Relaxed point defects in Li4V5O10 (P-1)

Each is one defect in a periodic cell, named by the atoms that it adds and removes. Nearby atoms may have rearranged, and its site needn't be the most stable one. Unless it was free, the lattice is the bulk crystal's, which may come from another functional.

One O vacancy (Li24O59V30, net moment 2 μB), relaxed in r2SCAN+U:
113
Lattice="-3.3989 -0.0597 -9.7248 5.8094 7.1425 -4.768 15.9178 6.8524 -19.3246" pbc="T T T"
V 18.32 13.926 -33.794
O 15.793 12.558 -29.994
V 14.97 11.105 -28.998
V 17.516 12.598 -28.977
O 14.18 9.701 -27.852
O 16.69 11.128 -27.869
Li 13.309 8.177 -26.613
Li 15.853 9.586 -26.598
Li 13.217 11.042 -26.517
O 12.589 6.829 -25.275
O 14.996 11.154 -25.278
O 15.063 8.349 -25.185
O 12.491 9.752 -25.244
O 17.498 12.484 -25.143
V 11.68 8.273 -24.14
V 14.223 9.789 -24.143
V 16.663 11.075 -24.107
V 19.197 12.612 -24.118
O 10.773 6.899 -23.074
O 13.391 8.388 -23.117
O 15.888 9.72 -22.987
O 10.818 9.804 -23.007
O 18.39 11.122 -23.004
O 13.321 11.196 -23.037
Li 10.269 5.533 -21.705
Li 15.049 8.222 -21.716
Li 9.96 8.302 -21.739
Li 12.538 9.65 -21.72
Li 17.62 9.576 -21.702
Li 14.947 11.308 -21.695
O 6.615 5.403 -20.417
O 14.268 6.847 -20.414
O 9.221 6.915 -20.44
O 14.151 9.779 -20.409
O 16.711 11.26 -20.357
O 11.666 8.436 -20.331
O 16.731 8.357 -20.34
V 5.781 4.022 -19.353
V 8.319 5.529 -19.39
V 5.788 6.984 -19.351
V 10.845 6.921 -19.309
V 13.384 8.295 -19.275
V 8.317 8.361 -19.295
V 15.875 9.781 -19.278
V 10.848 9.892 -19.3
O 10.014 5.39 -18.315
O 4.955 5.47 -18.326
O 7.424 6.971 -18.25
O 10.016 8.497 -18.257
O 12.473 6.909 -18.214
O 15.064 8.362 -18.214
O 12.505 9.815 -18.151
O 15.03 11.244 -18.161
Li 4.094 4.242 -16.926
Li 11.739 5.53 -16.92
Li 6.666 5.615 -16.924
Li 6.58 8.401 -16.889
Li 11.648 8.358 -16.894
Li 14.206 9.679 -16.883
O 3.308 2.707 -15.629
O 5.789 4.108 -15.644
O 8.261 5.45 -15.58
O 5.832 7.02 -15.577
O 3.236 5.513 -15.537
O 10.926 6.968 -15.538
O 8.308 8.548 -15.483
O 13.41 8.53 -15.506
V 9.989 5.557 -14.552
V 7.485 4.048 -14.509
V 2.413 4.108 -14.5
V 4.942 5.635 -14.506
V 7.471 7.008 -14.491
V 12.583 7.01 -14.528
V 10.005 8.417 -14.427
V 12.552 9.947 -14.443
O 1.57 5.543 -13.459
O 6.651 5.499 -13.464
O 1.641 2.733 -13.389
O 4.143 4.149 -13.399
O 9.137 6.982 -13.402
O 4.038 7.068 -13.363
O 11.736 8.507 -13.419
Li 3.343 2.628 -12.109
Li 0.736 4.329 -12.066
Li 5.794 4.281 -12.071
Li 8.374 5.62 -12.065
Li 3.295 5.706 -12.057
Li 8.262 8.437 -12.031
O 5.004 2.747 -10.768
O -0.051 2.786 -10.773
O 2.418 4.209 -10.788
O 7.516 4.168 -10.789
O 4.942 5.559 -10.684
O 7.545 7.053 -10.717
O 10.017 8.57 -10.628
V -0.889 1.309 -9.663
V 1.643 2.845 -9.678
V 6.646 5.674 -9.655
V 4.118 4.147 -9.638
O 0.85 1.45 -8.644
O 3.284 5.593 -8.597
O 3.316 2.765 -8.523
O 5.852 4.187 -8.535
O 5.755 7.113 -8.513
Li 5.054 2.659 -7.243
Li 2.463 4.319 -7.213
Li 4.994 5.737 -7.198
O 1.643 2.834 -5.914
O 4.147 4.236 -5.934
V -1.689 -0.026 -4.855
V 0.838 1.35 -4.807
V 3.373 2.874 -4.813
O 2.55 1.465 -3.785
